Relaxed surfaces of CrGe6In14S28 (P-1)

Miller indices refer to the conventional cell with roughly a = 10.2 Å, b = 11.1 Å, c = 12.5 Å, alpha = 96.5°, beta = 114.3°, gamma = 112.1°. A slab's termination, or an adsorbate's site, needn't be the most stable one. Unless it was free, the lattice is the bulk crystal's, which may come from another functional.

A (001) slab (1 Cr, 6 Ge, 14 In and 28 S atoms, net moment 4 μB), relaxed in r2SCAN with the first 19 atoms held:
49
Lattice="10.1455 0 0 -4.259 10.3182 0 0 0 24.735" pbc="T T F"
In 7.564 2.821 10.551
In 4.152 4.215 10.761
S 2.741 6.378 10.9
Ge 3.694 8.611 11.105
S 9.181 1.065 11.213
S 6.601 4.991 11.512
S -2.038 10.273 11.695
S 0.008 4.42 11.91
In 4.592 0.834 12.352
In 1.158 2.241 12.383
Cr 0.746 6.697 12.367
S 1.483 8.973 12.825
S 3.529 3.121 13.04
S 5.035 8.402 13.223
S 6.714 2.01 13.522
Ge 7.942 4.783 13.63
S -1.25 7.015 13.835
In -2.661 9.178 13.974
In 8.331 0.254 14.184
S 1.141 6.107 7.242
S -1.348 10.076 7.826
Ge 3.825 1.93 8.015
S 4.981 5.086 8.307
In 3.309 6.847 8.309
In 0.37 8.369 8.273
S 8.325 3.967 8.438
S 2.668 9.202 8.373
In 0.364 4.829 9.311
In 7.152 6.153 9.332
Ge 0.859 0.092 9.526
S 2.157 2.947 9.607
S 5.775 8.257 9.59
S 5.292 1.769 10.054
S -0.723 7.124 10.152
S 2.214 6.269 14.583
S 0.458 1.306 14.681
S 3.593 0.128 15.128
S 5.861 5.137 15.145
Ge 4.892 2.984 15.209
In 4.485 7.241 15.403
In 1.127 8.564 15.424
S 3.312 9.427 16.297
S -1.176 4.191 16.362
In -1.818 6.547 16.426
S 6.656 8.307 16.428
In 1.121 5.024 16.462
Ge 1.925 1.145 16.72
S 2.839 3.318 16.909
S 0.35 7.287 17.493

A (100) slab (2 Cr, 12 Ge, 28 In and 56 S atoms, net moment 8 μB), relaxed in r2SCAN:
98
Lattice="11.1627 0 0 -1.3861 12.3161 0 0 0 31.5511" pbc="T T F"
Ge 5.911 1.353 7.533
S 3.221 11.696 7.804
S 9.902 10.939 8.102
S 1.58 1.95 8.248
S 9.79 3.391 8.513
In 10.297 0.907 8.613
S 7.718 0.371 8.818
In 0.969 11.997 8.765
S 5.271 2.948 9.327
S 6.816 6.22 9.384
Ge 4.86 10.813 9.626
In 7.684 3.94 9.68
In 4.477 5.517 9.763
S 2.011 5.273 9.982
S 4.028 8.13 10.023
Ge 0.739 3.17 10.172
S -0.686 7.749 10.297
In 9.549 10.122 10.592
In 1.705 8.344 10.821
S 1.123 10.856 10.977
S 10.556 0.448 11.128
S 7.03 9.842 11.134
Cr 5.95 7.635 11.601
S 4.222 12.255 11.611
In 8.13 0.473 11.685
In 5.176 2.535 11.967
S 7.698 3 11.995
S 4.803 5.455 12.399
S 2.722 2.483 12.458
S -0.375 4.58 12.577
In 2.226 5.074 12.684
In 10.235 7.071 12.791
Ge 0.004 12.036 13.008
S 7.748 7.144 13.209
S 1.628 7.577 13.206
S 9.95 9.926 13.337
S 4.894 8.991 13.875
In 7.445 9.693 13.868
In 4.353 11.409 14.078
Ge 6.659 4.816 14.194
S 6.766 12.238 14.18
S 5.448 2.548 14.681
S 1.951 11.715 14.681
In -0.307 3.668 14.88
S 0.391 1.277 15.091
In 2.944 2.051 15.137
S 2.073 4.546 15.354
Ge 0.68 8.897 15.363
S -0.684 6.824 15.599
S 8.625 3.797 15.952
Ge 7.261 1.723 16.189
S 5.867 6.074 16.198
In 4.996 8.569 16.414
S 7.55 9.343 16.46
In 8.247 6.953 16.671
S 2.492 8.073 16.87
S 4.603 11.221 16.87
Ge 1.281 5.804 17.357
S -0.212 10.699 17.371
In 2.202 11.527 17.473
In 0.496 0.928 17.683
S 3.047 1.629 17.677
S 9.153 0.695 18.214
S 6.312 3.043 18.345
S 0.193 3.476 18.342
Ge 6.55 10.9 18.543
In 8.868 3.549 18.76
In 5.714 5.546 18.867
S 8.316 6.04 18.974
S 5.218 8.137 19.094
S 3.137 5.165 19.152
S 0.242 7.62 19.557
In 2.764 8.086 19.584
Cr 1.99 2.985 19.95
In -0.19 10.148 19.866
S 2.333 10.682 19.94
S 0.91 0.778 20.417
S 8.547 10.173 20.423
S 5.431 12.081 20.574
In 6.235 2.277 20.73
In 9.554 0.499 20.959
S 8.626 2.871 21.254
Ge 7.201 7.45 21.379
S 3.912 2.49 21.528
S 5.929 5.347 21.57
In 3.464 5.104 21.788
In 0.257 6.68 21.871
Ge 1.694 12.123 21.925
S 1.125 4.401 22.167
S 2.67 7.673 22.224
S 0.222 10.249 22.733
In 5.586 10.939 22.786
In 8.806 9.713 22.939
S 9.314 7.229 23.038
S 6.36 8.67 23.303
S 7.815 11.998 23.449
S 3.333 11.241 23.747
Ge 2.03 9.268 24.018

A (011) slab (2 Cr, 12 Ge, 28 In and 56 S atoms, net moment 8 μB), relaxed in r2SCAN with the first 48 atoms held:
98
Lattice="10.1455 0 0 0.8819 17.5607 0 0 0 28.7343" pbc="T T F"
In 0.333 2.367 11.615
In 2.266 12.523 11.573
In 6.372 7.422 11.718
In 5.314 14.85 11.721
In 8.366 17.374 11.702
In 9.41 9.944 11.878
In 8.995 13.448 12.232
In 10.039 6.019 12.408
In 2.945 8.543 12.389
In 1.888 15.971 12.392
In 7.045 3.465 12.495
In 5.994 10.869 12.537
In 4.072 0.793 12.716
S 7.554 15.289 13.112
S 2.455 2.589 13.259
S 4.617 12.809 13.325
S 9.516 0.091 13.422
S 5.894 5.482 13.445
S 2.342 6.177 13.477
S 1.082 13.78 13.472
S 9.416 3.763 13.552
S 8.225 11.419 13.602
S 6.322 1.321 13.699
S 5.175 8.783 13.653
S 4.07 16.228 13.711
S 8.627 7.651 13.834
S 1.385 9.99 13.871
Ge 3.683 4.724 15.031
Ge 0.802 2.274 15.096
Cr 6.632 7.011 15.193
Ge 5.433 14.383 15.207
Ge 8.713 17.2 15.178
Ge 2.316 11.749 15.289
Ge 9.581 9.298 15.355
S 1.734 4.033 16.515
S 4.637 6.372 16.551
S 8.089 5.239 16.732
S 6.942 12.702 16.686
S 10.076 15.355 16.674
S 5.039 2.604 16.784
S 3.848 10.259 16.833
S 2.036 0.242 16.913
S 0.776 7.845 16.909
S 7.37 8.54 16.94
S 3.748 13.932 16.963
S 8.647 1.214 17.06
S 0.663 11.434 17.126
S 6.592 16.294 17.273
S 0.886 14.718 7.448
S 3.553 16.626 7.695
Ge 9.021 15.011 8.244
Ge 3.413 0.759 8.97
Cr 1.837 16.066 9.066
Ge 9.963 6.348 9.278
Ge 5.704 11.295 9.325
S 1.145 4.583 10.362
S 6.679 13.109 10.383
S 3.049 14.61 10.433
S 9.836 15.691 10.366
S 4.179 7.212 10.461
S 10.19 11.946 10.519
S 1.573 0.359 10.578
S 8.201 2.026 10.605
S 7.184 9.585 10.554
S 5.898 17.134 10.632
S 8.1 5.796 10.67
S 3.755 10.695 10.782
S 0.684 8.076 10.93
S 4.918 3.138 10.99
In 3.495 5.03 11.447
In 2.106 15.638 17.72
In 7.295 3.125 17.808
In 3.21 8.039 17.804
In 9.141 13.072 17.895
In 4.354 0.626 18.149
In 10.27 5.49 18.067
In 6.266 10.545 18.148
In 3.793 3.987 18.522
In 6.017 14.094 18.583
In 6.961 6.655 18.681
In 8.912 16.684 18.715
In 2.833 11.735 18.795
In 0.808 1.347 18.869
In 9.88 9.007 18.975
S 2.461 5.936 19.385
S 8.422 10.879 19.519
S 9.558 3.276 19.628
S 5.177 8.246 19.629
S 6.1 4.419 19.768
S 8.271 14.451 19.811
S 3.076 1.955 19.893
S 5.142 12.149 19.909
S 1.143 16.66 19.86
S 6.624 0.873 19.992
S 9.111 6.839 19.976
S 2.052 9.375 20.03
Ge 7.552 2.733 21.035
Ge 3.32 7.605 21.049

A (010) slab (2 Cr, 12 Ge, 28 In and 56 S atoms, net moment 8 μB), relaxed in r2SCAN with the first 66 atoms held:
98
Lattice="10.1455 0 0 -5.0046 11.2773 0 0 0 35.52" pbc="T T F"
In 2.2 6.146 11.397
Ge 2.938 1.504 11.467
S -0.711 10.044 11.744
In -1.481 7.595 11.752
S 7.882 4.601 12.101
S 0.988 0.103 12.315
S 4.43 5.643 12.581
In 5.248 7.997 12.815
Cr 5.886 3.314 12.874
In 1.52 9.908 12.934
S 7.343 0.985 13.167
S 0.639 6.524 13.433
S 3.891 2.026 13.647
S -2.666 7.861 14.005
In -1.896 10.309 13.996
Ge -1.31 5.124 14.282
In 9.573 0.481 14.352
S 3.872 9.17 14.548
S 0.031 3.052 14.764
S 6.624 3.612 15.177
S 0.337 9.895 15.211
In 6.147 1.039 15.533
Ge 1.57 7.196 15.59
In 2.48 2.589 15.74
S 1.667 0.072 15.752
S 3.103 5.099 16.045
S 8.329 0.519 16.772
S -0.082 5.912 16.942
Ge 4.688 9.431 16.988
In -0.932 2.838 17.128
In 5.474 4.759 17.089
S 4.511 1.862 17.324
S 6.197 7.211 17.282
S 1.317 2.73 18.238
S 3.003 8.078 18.196
In 2.04 5.182 18.431
In -1.699 7.103 18.392
Ge 2.826 0.51 18.532
S 7.596 4.029 18.578
S -0.815 9.422 18.748
S 4.411 4.841 19.475
In 5.034 7.352 19.78
S -4.299 9.868 19.768
Ge 5.943 2.744 19.93
In 1.367 8.902 19.987
S 7.177 0.046 20.309
S 0.89 6.329 20.343
S -2.662 6.889 20.756
S 3.642 0.771 20.972
Ge -1.321 4.817 21.238
In -2.059 9.46 21.168
S 0.035 2.08 21.515
In 4.406 10.909 21.524
S 3.623 7.915 21.873
S 6.875 3.417 22.087
S 0.171 8.956 22.353
In 5.994 0.033 22.586
Cr 1.627 6.627 22.646
In 2.266 1.944 22.705
S 3.084 4.298 22.939
S -3.62 9.838 23.205
S -0.368 5.34 23.419
In 8.995 2.346 23.768
S 3.22 11.174 23.776
In 5.314 3.795 24.123
Ge 4.576 8.437 24.053
S 4.198 2.223 7.387
S 0.376 3.859 7.702
Ge -0.687 5.945 7.731
S 7.365 4.749 8.502
In 2.746 3.785 8.631
In 6.264 2.341 8.68
S 3.427 6.131 9.033
S 8.399 1.335 9.504
S -0.023 6.498 10.04
In -0.857 3.653 10.097
In 5.604 5.635 10.201
Ge 4.789 10.555 10.309
S 6.473 7.998 10.514
S 5.069 3.101 10.69
S 1.592 3.506 11.006
S 3.14 9.005 11.237
S 4.373 0.936 24.283
S 5.922 6.434 24.514
S 2.445 6.84 24.83
S 1.041 1.943 25.006
Ge -2.279 10.663 25.211
In 1.91 4.306 25.319
In -1.775 6.288 25.423
S 7.537 3.443 25.48
S -0.885 8.606 26.016
S 4.087 3.81 26.487
In 1.249 7.6 26.84
In 4.768 6.156 26.889
S 0.149 5.192 27.018
Ge 8.201 3.996 27.789
S 7.138 6.081 27.818
S 3.316 7.717 28.133
